Relaxed point defects in TiS2 (P-3m1)

Each is one defect in a periodic cell, named by the atoms that it adds and removes. Nearby atoms may have rearranged, and its site needn't be the most stable one. Unless it was free, the lattice is the bulk crystal's, which may come from another functional.

One interstitial Ni atom (NiS72Ti36), relaxed in r2SCAN+rVV10:
109
Lattice="10.2331 -5.9081 -5.7404 0 11.8161 -5.7404 10.2331 5.9081 5.7404" pbc="T T T"
Ti 10.244 5.911 -11.402
Ni 11.938 6.885 -9.369
S 10.25 -1.969 -7.123
S 8.526 0.98 -7.139
S 11.939 0.985 -7.127
S 6.816 3.937 -7.135
S 10.227 3.937 -7.133
S 13.651 3.937 -7.131
S 5.111 6.898 -7.141
S 8.523 6.893 -7.135
S 11.938 6.9 -7.15
S 15.355 6.893 -7.133
S 17.057 9.85 -7.128
S 3.416 9.867 -7.122
S 6.82 9.851 -7.13
S 10.233 9.855 -7.133
S 13.644 9.855 -7.132
Ti 8.534 -2.957 -5.743
Ti 11.938 -2.962 -5.66
Ti 6.819 -0.006 -5.727
Ti 10.226 -0.006 -5.728
Ti 13.652 -0.007 -5.728
Ti 8.518 2.939 -5.734
Ti 11.939 2.946 -5.72
Ti 5.109 2.952 -5.729
Ti 3.406 5.911 -5.728
Ti 6.804 5.909 -5.735
Ti 10.198 5.889 -5.717
Ti 13.679 5.889 -5.716
Ti 5.107 8.861 -5.728
Ti 8.521 8.867 -5.722
Ti 11.939 8.901 -5.714
Ti 15.357 8.866 -5.72
Ti 18.771 8.861 -5.727
Ti 3.397 11.82 -5.663
Ti 6.818 11.825 -5.73
Ti 17.058 11.825 -5.728
S 10.16 -3.89 -4.255
S 8.521 -0.976 -4.322
S 11.939 -0.979 -4.298
S 6.817 1.967 -4.324
S 10.23 1.969 -4.321
S 13.647 1.969 -4.321
S 5.115 4.92 -4.325
S 8.517 4.916 -4.328
S 11.939 4.935 -4.335
S 15.36 4.915 -4.327
S 3.417 7.863 -4.325
S 6.823 7.871 -4.322
S 10.242 7.868 -4.333
S 13.635 7.867 -4.332
S 17.055 7.871 -4.321
S 1.706 10.733 -4.253
S 5.124 10.825 -4.3
S 8.529 10.831 -4.323
S 11.938 10.842 -4.325
S 15.348 10.831 -4.321
S 18.754 10.826 -4.298
S 5.1 0.976 -1.378
S 8.523 0.992 -1.4
S 11.939 0.993 -1.396
S 15.355 0.991 -1.399
S 18.777 0.975 -1.378
S 3.393 3.939 -1.383
S 6.813 3.941 -1.402
S 10.231 3.945 -1.395
S 13.646 3.945 -1.395
S 17.064 3.94 -1.402
S 5.119 6.887 -1.398
S 8.53 6.892 -1.393
S 11.939 6.895 -1.389
S 15.347 6.892 -1.394
S 6.829 9.844 -1.393
S 10.236 9.848 -1.393
S 13.641 9.849 -1.394
S 8.533 12.806 -1.398
S 11.938 12.812 -1.405
S 10.227 15.775 -1.381
S 1.705 0.987 -1.338
Ti 10.224 0.015 0.005
Ti 13.652 0.014 0.006
Ti 5.11 2.951 -0.004
Ti 8.522 2.957 0.013
Ti 11.938 2.962 0.009
Ti 15.355 2.957 0.014
Ti 6.825 5.901 0.014
Ti 10.233 5.907 0.016
Ti 13.644 5.908 0.016
Ti 5.128 8.845 0.009
Ti 8.536 8.859 0.013
Ti 11.939 8.861 0.017
Ti 6.841 11.815 0.008
Ti 10.24 11.819 0.014
Ti 11.939 14.775 -0.008
S 6.834 1.97 1.415
S 10.234 1.972 1.415
S 13.642 1.972 1.415
S 17.042 1.97 1.416
S 5.123 4.931 1.418
S 8.528 4.919 1.422
S 11.938 4.922 1.425
S 15.349 4.921 1.422
S 6.827 7.874 1.418
S 10.236 7.873 1.426
S 13.642 7.874 1.426
S 8.531 10.827 1.417
S 11.94 10.83 1.42
S 10.228 13.77 1.416
S 3.484 2.017 1.485
